Relaxed structures from a DFT study of NH2 adsorbed on Ru(10-15) precovered with 8.9 O per nm²

They can include metastable forms and reference structures, such as a clean host or a free molecule. Learned potentials proposed many of the starting structures, and made any amorphous part.

A slab (H2NO12Ru80), relaxed in rev-vdW-DF2 with the first 40 atoms held:
95
Lattice="12.5651 0 0 -1.1695 10.7792 0 0 0 22.5" pbc="T T F"
Ru 6.883 0.747 6
Ru 6.591 3.442 6
Ru 6.299 6.136 6
Ru 6.006 8.831 6
Ru 0.308 0.034 6.134
Ru 0.016 2.728 6.134
Ru -0.276 5.423 6.134
Ru -0.569 8.118 6.134
Ru 4.544 1.856 6.804
Ru 4.252 4.551 6.804
Ru 3.96 7.246 6.804
Ru 3.667 9.941 6.804
Ru 10.535 1.143 6.937
Ru 10.242 3.838 6.937
Ru 9.95 6.533 6.937
Ru 9.657 9.227 6.937
Ru 2.498 0.271 7.607
Ru 2.205 2.966 7.607
Ru 1.913 5.661 7.607
Ru 1.621 8.355 7.607
Ru 8.196 2.252 7.741
Ru 7.903 4.947 7.741
Ru 7.611 7.642 7.741
Ru 7.318 10.337 7.741
Ru 0.159 1.381 8.411
Ru -0.134 4.075 8.411
Ru -0.426 6.77 8.411
Ru -0.718 9.465 8.411
Ru 6.149 0.667 8.544
Ru 5.857 3.362 8.544
Ru 5.564 6.057 8.544
Ru 5.272 8.752 8.544
Ru 10.385 2.49 9.214
Ru 10.092 5.185 9.214
Ru 9.8 7.88 9.214
Ru 9.508 10.574 9.214
Ru 3.81 1.777 9.348
Ru 3.518 4.471 9.348
Ru 3.225 7.166 9.348
Ru 2.933 9.861 9.348
Ru 8.358 0.904 10.012
Ru 8.067 3.604 10.011
Ru 7.736 6.293 9.979
Ru 7.489 8.985 10.018
Ru 1.762 0.227 10.14
Ru 1.459 2.87 10.114
Ru 1.188 5.612 10.146
Ru 0.875 8.262 10.111
Ru 5.968 2.011 10.785
Ru 5.666 4.72 10.824
Ru 5.387 7.391 10.815
Ru 5.089 10.096 10.796
Ru 11.967 1.299 10.903
Ru 11.422 6.675 10.894
Ru 11.668 3.99 10.956
Ru 11.084 9.376 10.956
Ru 3.962 0.446 11.61
Ru 3.373 5.828 11.616
Ru 3.698 3.122 11.651
Ru 9.387 5.08 11.732
Ru 9.104 7.815 11.745
Ru 3.104 8.516 11.665
Ru 9.614 2.442 11.824
Ru 8.765 10.461 11.813
Ru 0.708 9.662 12.335
Ru 7.305 3.425 12.45
Ru 1.276 4.284 12.352
Ru 1.515 1.45 12.479
Ru 6.978 6.21 12.493
Ru 0.95 6.864 12.475
Ru 6.707 9.008 12.465
Ru 7.689 0.84 12.628
Ru 11.81 2.71 13.187
Ru 11.59 5.228 13.183
O 8.831 6.393 13.16
Ru 11.265 8.141 13.237
Ru 10.994 10.64 13.21
O 2.484 3.038 13.253
O 1.916 8.438 13.29
Ru 5.336 1.899 13.364
Ru 5.12 4.646 13.374
Ru 4.836 7.35 13.373
Ru 4.449 10.071 13.367
O 8.601 2.396 13.601
O 7.751 10.307 13.585
O 0.405 1.462 14.195
O -0.146 6.739 14.181
O 10.916 9.364 14.648
O 5.084 0.554 14.698
O 5.002 3.262 14.672
N 11.111 3.925 14.726
O 5.018 6 14.719
O 4.456 8.671 14.682
H 10.118 3.771 14.938
H 11.655 3.973 15.593

A slab (H2NO12Ru80), relaxed in rev-vdW-DF2 with the first 40 atoms held:
95
Lattice="12.5651 0 0 -1.1695 10.7792 0 0 0 22.5" pbc="T T F"
Ru 6.883 0.747 6
Ru 6.591 3.442 6
Ru 6.299 6.136 6
Ru 6.006 8.831 6
Ru 0.308 0.034 6.134
Ru 0.016 2.728 6.134
Ru -0.276 5.423 6.134
Ru -0.569 8.118 6.134
Ru 4.544 1.856 6.804
Ru 4.252 4.551 6.804
Ru 3.96 7.246 6.804
Ru 3.667 9.941 6.804
Ru 10.535 1.143 6.937
Ru 10.242 3.838 6.937
Ru 9.95 6.533 6.937
Ru 9.657 9.227 6.937
Ru 2.498 0.271 7.607
Ru 2.205 2.966 7.607
Ru 1.913 5.661 7.607
Ru 1.621 8.355 7.607
Ru 8.196 2.252 7.741
Ru 7.903 4.947 7.741
Ru 7.611 7.642 7.741
Ru 7.318 10.337 7.741
Ru 0.159 1.381 8.411
Ru -0.134 4.075 8.411
Ru -0.426 6.77 8.411
Ru -0.718 9.465 8.411
Ru 6.149 0.667 8.544
Ru 5.857 3.362 8.544
Ru 5.564 6.057 8.544
Ru 5.272 8.752 8.544
Ru 10.385 2.49 9.214
Ru 10.092 5.185 9.214
Ru 9.8 7.88 9.214
Ru 9.508 10.574 9.214
Ru 3.81 1.777 9.348
Ru 3.518 4.471 9.348
Ru 3.225 7.166 9.348
Ru 2.933 9.861 9.348
Ru 8.36 0.906 10.005
Ru 8.064 3.599 9.999
Ru 7.766 6.298 9.995
Ru 7.465 8.986 9.988
Ru 1.77 0.188 10.143
Ru 1.449 2.887 10.082
Ru 1.189 5.58 10.144
Ru 0.887 8.277 10.122
Ru 5.958 2.031 10.807
Ru 5.675 4.694 10.808
Ru 5.369 7.402 10.83
Ru 5.074 10.093 10.828
Ru 11.988 1.296 10.924
Ru 11.688 3.995 10.919
Ru 11.405 6.682 10.933
Ru 11.113 9.37 10.928
Ru 3.945 0.431 11.577
Ru 3.366 5.824 11.578
Ru 3.113 8.522 11.635
Ru 3.682 3.134 11.668
Ru 9.672 2.416 11.817
Ru 9.397 5.094 11.812
Ru 9.126 7.805 11.823
Ru 8.825 10.504 11.813
Ru 1.614 1.561 12.329
Ru 1.298 4.218 12.36
Ru 1.031 6.843 12.435
Ru 0.695 9.736 12.45
Ru 7.501 0.82 12.495
Ru 7.189 3.51 12.533
Ru 6.942 6.204 12.486
Ru 6.657 8.904 12.495
Ru 12.245 0.079 13.219
O 9.297 1.006 13.223
O 9.017 3.703 13.233
Ru 11.681 5.283 13.157
O 8.765 6.396 13.226
Ru 11.365 8.07 13.224
O 1.982 8.417 13.248
O 8.476 9.1 13.226
Ru 5.345 1.987 13.324
Ru 11.9 2.676 13.29
Ru 5.07 4.602 13.325
O 2.556 3.012 13.37
Ru 4.796 7.36 13.389
Ru 4.508 10.002 13.393
O -0.016 6.752 14.173
O -0.339 9.558 14.209
O 5.319 0.723 14.648
O 11.924 1.28 14.631
O 4.782 5.829 14.654
N 11.339 4.059 14.765
O 4.582 8.672 14.756
H 10.362 3.92 15.045
H 11.94 4.146 15.591

A slab (H2NO12Ru80), relaxed in rev-vdW-DF2 with the first 40 atoms held:
95
Lattice="12.5651 0 0 -1.1695 10.7792 0 0 0 22.5" pbc="T T F"
Ru 6.883 0.747 6
Ru 6.591 3.442 6
Ru 6.299 6.136 6
Ru 6.006 8.831 6
Ru 0.308 0.034 6.134
Ru 0.016 2.728 6.134
Ru -0.276 5.423 6.134
Ru -0.569 8.118 6.134
Ru 4.544 1.856 6.804
Ru 4.252 4.551 6.804
Ru 3.96 7.246 6.804
Ru 3.667 9.941 6.804
Ru 10.535 1.143 6.937
Ru 10.242 3.838 6.937
Ru 9.95 6.533 6.937
Ru 9.657 9.227 6.937
Ru 2.498 0.271 7.607
Ru 2.205 2.966 7.607
Ru 1.913 5.661 7.607
Ru 1.621 8.355 7.607
Ru 8.196 2.252 7.741
Ru 7.903 4.947 7.741
Ru 7.611 7.642 7.741
Ru 7.318 10.337 7.741
Ru 0.159 1.381 8.411
Ru -0.134 4.075 8.411
Ru -0.426 6.77 8.411
Ru -0.718 9.465 8.411
Ru 6.149 0.667 8.544
Ru 5.857 3.362 8.544
Ru 5.564 6.057 8.544
Ru 5.272 8.752 8.544
Ru 10.385 2.49 9.214
Ru 10.092 5.185 9.214
Ru 9.8 7.88 9.214
Ru 9.508 10.574 9.214
Ru 3.81 1.777 9.348
Ru 3.518 4.471 9.348
Ru 3.225 7.166 9.348
Ru 2.933 9.861 9.348
Ru 8.366 0.895 10.003
Ru 8.076 3.609 10.012
Ru 7.751 6.303 9.987
Ru 7.453 8.984 9.995
Ru 1.468 2.881 10.1
Ru 1.184 5.597 10.135
Ru 0.877 8.276 10.118
Ru 1.778 0.211 10.188
Ru 5.972 2.015 10.786
Ru 5.672 4.714 10.812
Ru 5.391 7.405 10.832
Ru 5.088 10.091 10.815
Ru 11.943 1.284 10.915
Ru 11.668 3.997 10.938
Ru 11.409 6.694 10.921
Ru 11.112 9.372 10.925
Ru 3.954 0.438 11.624
Ru 3.702 3.133 11.636
Ru 3.372 5.82 11.605
Ru 3.101 8.517 11.644
Ru 9.381 5.084 11.742
Ru 9.581 2.407 11.832
Ru 9.112 7.804 11.817
Ru 8.802 10.511 11.762
Ru 1.281 4.28 12.34
Ru 1.549 1.538 12.449
Ru 7.586 0.907 12.476
Ru 7.313 3.449 12.463
Ru 6.964 6.175 12.492
Ru 1.013 6.834 12.453
Ru 6.646 8.934 12.513
Ru 0.73 9.673 12.457
Ru 11.789 2.727 13.171
Ru 11.6 5.243 13.165
O 8.795 6.329 13.216
Ru 11.337 8.067 13.199
O 8.464 9.161 13.219
Ru 11.001 10.741 13.16
O 2.526 3.077 13.261
O 2 8.378 13.283
Ru 5.329 1.909 13.351
Ru 5.103 4.632 13.376
Ru 4.82 7.313 13.372
Ru 4.505 10.073 13.376
O 8.58 2.32 13.609
O 0.424 1.503 14.155
O -0.089 6.727 14.166
O -0.35 9.549 14.189
O 5.335 0.577 14.737
O 5.027 3.257 14.689
N 11.12 3.95 14.716
O 4.905 5.973 14.731
O 4.613 8.675 14.691
H 10.125 3.813 14.928
H 11.667 3.997 15.581

A slab (H2NO12Ru80), relaxed in rev-vdW-DF2 with the first 40 atoms held:
95
Lattice="12.5651 0 0 -1.1695 10.7792 0 0 0 22.5" pbc="T T F"
Ru 6.883 0.747 6
Ru 6.591 3.442 6
Ru 6.299 6.136 6
Ru 6.006 8.831 6
Ru 0.308 0.034 6.134
Ru 0.016 2.728 6.134
Ru -0.276 5.423 6.134
Ru -0.569 8.118 6.134
Ru 4.544 1.856 6.804
Ru 4.252 4.551 6.804
Ru 3.96 7.246 6.804
Ru 3.667 9.941 6.804
Ru 10.535 1.143 6.937
Ru 10.242 3.838 6.937
Ru 9.95 6.533 6.937
Ru 9.657 9.227 6.937
Ru 2.498 0.271 7.607
Ru 2.205 2.966 7.607
Ru 1.913 5.661 7.607
Ru 1.621 8.355 7.607
Ru 8.196 2.252 7.741
Ru 7.903 4.947 7.741
Ru 7.611 7.642 7.741
Ru 7.318 10.337 7.741
Ru 0.159 1.381 8.411
Ru -0.134 4.075 8.411
Ru -0.426 6.77 8.411
Ru -0.718 9.465 8.411
Ru 6.149 0.667 8.544
Ru 5.857 3.362 8.544
Ru 5.564 6.057 8.544
Ru 5.272 8.752 8.544
Ru 10.385 2.49 9.214
Ru 10.092 5.185 9.214
Ru 9.8 7.88 9.214
Ru 9.508 10.574 9.214
Ru 3.81 1.777 9.348
Ru 3.518 4.471 9.348
Ru 3.225 7.166 9.348
Ru 2.933 9.861 9.348
Ru 8.363 0.897 9.999
Ru 8.079 3.616 10.015
Ru 7.738 6.3 9.985
Ru 7.474 8.992 10.008
Ru 1.744 0.202 10.106
Ru 1.485 2.862 10.14
Ru 1.164 5.587 10.11
Ru 0.893 8.242 10.139
Ru 5.976 2.009 10.786
Ru 5.669 4.715 10.811
Ru 5.386 7.396 10.833
Ru 5.08 10.09 10.823
Ru 11.955 1.307 10.906
Ru 11.668 4.005 10.949
Ru 11.412 6.699 10.909
Ru 11.126 9.386 10.944
Ru 3.982 0.437 11.644
Ru 3.667 3.113 11.61
Ru 3.397 5.818 11.649
Ru 3.077 8.5 11.605
Ru 9.379 5.093 11.742
Ru 9.597 2.412 11.82
Ru 9.11 7.811 11.805
Ru 8.809 10.526 11.762
Ru 1.291 4.178 12.345
Ru 0.746 9.569 12.336
Ru 7.594 0.904 12.466
Ru 1.512 1.583 12.464
Ru 7.313 3.443 12.474
Ru 6.958 6.174 12.501
Ru 0.94 6.984 12.493
Ru 6.635 8.93 12.504
Ru 11.85 2.735 13.165
Ru 11.55 5.245 13.2
O 8.799 6.343 13.204
Ru 11.34 8.162 13.219
O 8.428 9.167 13.203
Ru 11.018 10.662 13.236
O 2.812 0.253 13.272
Ru 5.324 1.973 13.35
O 2.228 5.642 13.273
Ru 5.099 4.606 13.373
Ru 4.808 7.355 13.377
Ru 4.505 10.053 13.378
O 8.59 2.315 13.603
O 0.448 1.497 14.19
O -0.141 6.721 14.201
O 5.323 0.6 14.693
O 5.021 3.278 14.73
N 11.108 3.897 14.718
O 4.854 5.98 14.694
O 4.609 8.693 14.724
O 11.044 9.387 14.658
H 10.111 3.755 14.918
H 11.644 3.94 15.591

A slab (O12Ru80), relaxed in rev-vdW-DF2 with the first 40 atoms held:
92
Lattice="12.5651 0 0 -1.1695 10.7792 0 0 0 22.5" pbc="T T F"
Ru 6.883 0.747 6
Ru 6.591 3.442 6
Ru 6.299 6.136 6
Ru 6.006 8.831 6
Ru 0.308 0.034 6.134
Ru 0.016 2.728 6.134
Ru -0.276 5.423 6.134
Ru -0.569 8.118 6.134
Ru 4.544 1.856 6.804
Ru 4.252 4.551 6.804
Ru 3.96 7.246 6.804
Ru 3.667 9.941 6.804
Ru 10.535 1.143 6.937
Ru 10.242 3.838 6.937
Ru 9.95 6.533 6.937
Ru 9.657 9.227 6.937
Ru 2.498 0.271 7.607
Ru 2.205 2.966 7.607
Ru 1.913 5.661 7.607
Ru 1.621 8.355 7.607
Ru 8.196 2.252 7.741
Ru 7.903 4.947 7.741
Ru 7.611 7.642 7.741
Ru 7.318 10.337 7.741
Ru 0.159 1.381 8.411
Ru -0.134 4.075 8.411
Ru -0.426 6.77 8.411
Ru -0.718 9.465 8.411
Ru 6.149 0.667 8.544
Ru 5.857 3.362 8.544
Ru 5.564 6.057 8.544
Ru 5.272 8.752 8.544
Ru 10.385 2.49 9.214
Ru 10.092 5.185 9.214
Ru 9.8 7.88 9.214
Ru 9.508 10.574 9.214
Ru 3.81 1.777 9.348
Ru 3.518 4.471 9.348
Ru 3.225 7.166 9.348
Ru 2.933 9.861 9.348
Ru 8.358 0.901 10.011
Ru 8.062 3.604 10.01
Ru 7.736 6.292 9.981
Ru 7.488 8.984 10.017
Ru 1.761 0.224 10.142
Ru 1.458 2.869 10.118
Ru 0.876 8.26 10.112
Ru 1.193 5.611 10.156
Ru 5.967 2.01 10.788
Ru 5.668 4.718 10.825
Ru 5.388 7.388 10.816
Ru 5.09 10.094 10.793
Ru 11.968 1.303 10.912
Ru 11.651 3.991 10.936
Ru 11.415 6.672 10.89
Ru 11.086 9.379 10.949
Ru 3.961 0.444 11.614
Ru 3.698 3.122 11.649
Ru 3.379 5.827 11.617
Ru 9.377 5.081 11.736
Ru 9.102 7.812 11.745
Ru 3.108 8.515 11.658
Ru 9.602 2.443 11.815
Ru 8.762 10.457 11.809
Ru 0.712 9.656 12.333
Ru 1.256 4.276 12.359
Ru 1.522 1.433 12.474
Ru 7.31 3.421 12.457
Ru 6.981 6.209 12.499
Ru 0.953 6.857 12.478
Ru 6.708 9.005 12.463
Ru 7.69 0.834 12.626
Ru 11.574 5.251 13.149
Ru 11.799 2.71 13.155
O 2.472 3.028 13.24
O 8.837 6.396 13.171
Ru 11.267 8.143 13.228
Ru 10.995 10.625 13.206
O 1.916 8.418 13.276
Ru 5.335 1.899 13.364
Ru 5.116 4.647 13.374
Ru 4.836 7.35 13.372
Ru 4.448 10.072 13.366
O 8.607 2.377 13.598
O 7.754 10.303 13.583
O 0.35 1.506 14.171
O -0.169 6.686 14.171
O 10.947 9.363 14.649
O 5.071 0.552 14.694
O 4.987 3.262 14.667
O 5.017 6.002 14.718
O 4.441 8.672 14.677
